Relaxed structures: TiAl3

The amount of Ni in TiAl3 was varied, by putting it in place of one Ti atom in cells of 36 and 16 atoms. In each cell the atoms and the lattice relaxed.

TiAl3 (Pm-3m), relaxed in MS2 (VASP):
{"group": "Pm-3m", "cell": {"a": 3.956}, "sites": [["Al", "3c", 0, 0.5, 0.5], ["Ti", "1a", 0, 0, 0]]}

Ni substituting for Ti in TiAl3 (Pm-3m), 11.1% Ni, relaxed in r2SCAN (our DFT code):
36
Lattice="3.9473 -0.0025 7.8911 -7.8888 3.9596 -0.0042 0.0048 -7.9138 3.9457" pbc="T T T"
Al -1.917 0.02 1.907
Al -3.939 1.997 1.929
Al -3.946 -1.959 1.969
Al 0.002 -1.953 1.962
Al -5.94 0.017 1.97
Al -1.919 -5.951 3.939
Ti -3.916 -3.912 3.934
Al -5.96 -1.983 3.932
Al -1.961 -1.937 3.925
Ti -3.946 0.032 3.923
Al -5.911 2.032 3.93
Ti 0.006 -3.91 3.955
Ti -0.01 0.024 3.966
Al 0.01 -5.948 5.876
Al -5.971 -3.94 5.851
Al -1.946 -3.942 5.899
Al 1.968 -3.946 5.904
Al -3.953 -1.971 5.889
Al 0.013 -1.95 5.931
Al -1.98 0.015 5.913
Al -3.943 1.995 5.893
Al 2.036 0.013 5.968
Al 1.981 -5.954 7.887
Al -1.956 -5.918 7.88
Ti -3.918 -3.947 7.852
Ti 0.014 -3.95 7.901
Al -1.986 -1.983 7.894
Al 1.97 -1.969 7.888
Ti -3.946 -0.001 7.856
Ti -0.023 -0.004 7.889
Al -1.965 2.004 7.882
Ni -3.953 3.423 7.86
Al 0.014 -5.918 9.89
Al -2.017 -3.945 9.912
Al 2.003 -3.95 9.863
Al -3.939 -1.993 9.895

Ni substituting for Ti in TiAl3 (Pm-3m), 11.1% Ni, relaxed in PBEsol (our DFT code):
36
Lattice="3.941 -0.0027 7.878 -7.8756 3.9547 -0.0045 0.005 -7.9039 3.9392" pbc="T T T"
Al -1.909 0.02 1.898
Al -3.932 1.995 1.926
Al -3.94 -1.956 1.966
Al 0.002 -1.953 1.962
Al -5.928 0.018 1.968
Al -1.914 -5.943 3.933
Ti -3.906 -3.903 3.928
Ti 0.005 -3.903 3.949
Al -5.951 -1.979 3.926
Al -1.958 -1.933 3.918
Ti -3.938 0.032 3.917
Al -5.901 2.031 3.923
Ti -0.011 0.026 3.962
Al -5.966 -3.934 5.836
Al 0.009 -5.939 5.866
Al -1.944 -3.935 5.89
Al 1.964 -3.94 5.894
Al -3.947 -1.967 5.88
Al 0.013 -1.947 5.919
Al -1.975 0.015 5.902
Al -3.936 1.99 5.879
Al 2.038 0.013 5.963
Ti -3.91 -3.94 7.836
Ti -3.938 -0.004 7.842
Ni -3.946 3.402 7.848
Al -1.952 -5.91 7.866
Al 1.978 -5.946 7.874
Ti 0.013 -3.944 7.887
Al -1.982 -1.98 7.881
Al 1.963 -1.971 7.875
Ti -0.026 -0.004 7.875
Al -1.958 2 7.869
Al 1.999 -3.945 9.846
Al 0.015 -5.909 9.872
Al -2.018 -3.939 9.9
Al -3.932 -1.99 9.88

Ni substituting for Ti in TiAl3 (Pm-3m), 11.1% Ni, relaxed in HSE06 (our DFT code):
36
Lattice="3.9491 0.0012 7.8959 -7.8928 3.9671 -0.0021 0.0027 -7.9308 3.9454" pbc="T T T"
Al -1.917 0.028 1.908
Al -3.94 2.01 1.934
Al -3.95 -1.958 1.972
Al 0.003 -1.97 1.979
Al -5.939 0.02 1.972
Al -1.932 -5.943 3.941
Ti -3.94 -3.912 3.939
Al -5.956 -1.968 3.935
Al -1.964 -1.936 3.928
Ti -3.947 0.037 3.926
Ti -0.01 0.03 3.949
Al -5.915 2.044 3.932
Ti 0.002 -3.929 3.955
Al 0.007 -5.939 5.888
Al -5.975 -3.942 5.856
Al -1.952 -3.938 5.905
Al 1.966 -3.95 5.905
Al -3.954 -1.97 5.896
Al 0.01 -1.947 5.931
Al -1.976 0.014 5.914
Al -3.945 1.981 5.875
Al 2.038 0.022 5.972
Al 1.982 -5.96 7.89
Al -1.957 -5.923 7.883
Ti -3.921 -3.949 7.879
Ti 0.01 -3.948 7.904
Al -1.988 -1.979 7.897
Al 1.95 -1.989 7.893
Ti -3.946 0.015 7.861
Ti -0.002 0.004 7.892
Al -1.947 1.996 7.89
Ni -3.961 3.282 7.854
Al 0.012 -5.924 9.892
Al 1.997 -3.953 9.87
Al -2.021 -3.945 9.919
Al -3.943 -1.976 9.892

Ni substituting for Ti in TiAl3 (Pm-3m), 25% Ni, relaxed in r2SCAN (our DFT code):
{"group": "I4mm", "cell": {"a": 7.848, "c": 8.044}, "sites": [["Al", "8c", 0.2396, 0.2396, 0.0087], ["Al", "8d", 0, 0.2463, 0.2639], ["Al", "8d", 0, 0.2578, 0.752], ["Ni", "2a", 0, 0, 0.9019], ["Ti", "2a", 0, 0, 0.5112], ["Ti", "4b", 0, 0.5, 0.0109]]}

Ni substituting for Ti in TiAl3 (Pm-3m), 25% Ni, relaxed in PBEsol (our DFT code):
{"group": "I4mm", "cell": {"a": 7.832, "c": 8.036}, "sites": [["Al", "8c", 0.2383, 0.2383, 0.0087], ["Al", "8d", 0, 0.2459, 0.2642], ["Al", "8d", 0, 0.2582, 0.7514], ["Ni", "2a", 0, 0, 0.9021], ["Ti", "2a", 0, 0, 0.5112], ["Ti", "4b", 0, 0.5, 0.0112]]}

Ni substituting for Ti in TiAl3 (Pm-3m), 25% Ni, relaxed in MS2 (VASP):
{"group": "I4mm", "cell": {"a": 7.845, "c": 8.043}, "sites": [["Al", "8c", 0.2386, 0.2386, 0.0089], ["Al", "8d", 0, 0.2455, 0.2635], ["Al", "8d", 0, 0.2587, 0.752], ["Ni", "2a", 0, 0, 0.9026], ["Ti", "2a", 0, 0, 0.5113], ["Ti", "4b", 0, 0.5, 0.0106]]}

Ni substituting for Ti in TiAl3 (Pm-3m), 25% Ni, relaxed in HSE06 (our DFT code):
{"group": "I4mm", "cell": {"a": 7.863, "c": 8.04}, "sites": [["Al", "8c", 0.2408, 0.2408, 0.0092], ["Al", "8d", 0, 0.2464, 0.2642], ["Al", "8d", 0, 0.258, 0.752], ["Ni", "2a", 0, 0, 0.8981], ["Ti", "2a", 0, 0, 0.511], ["Ti", "4b", 0, 0.5, 0.0111]]}
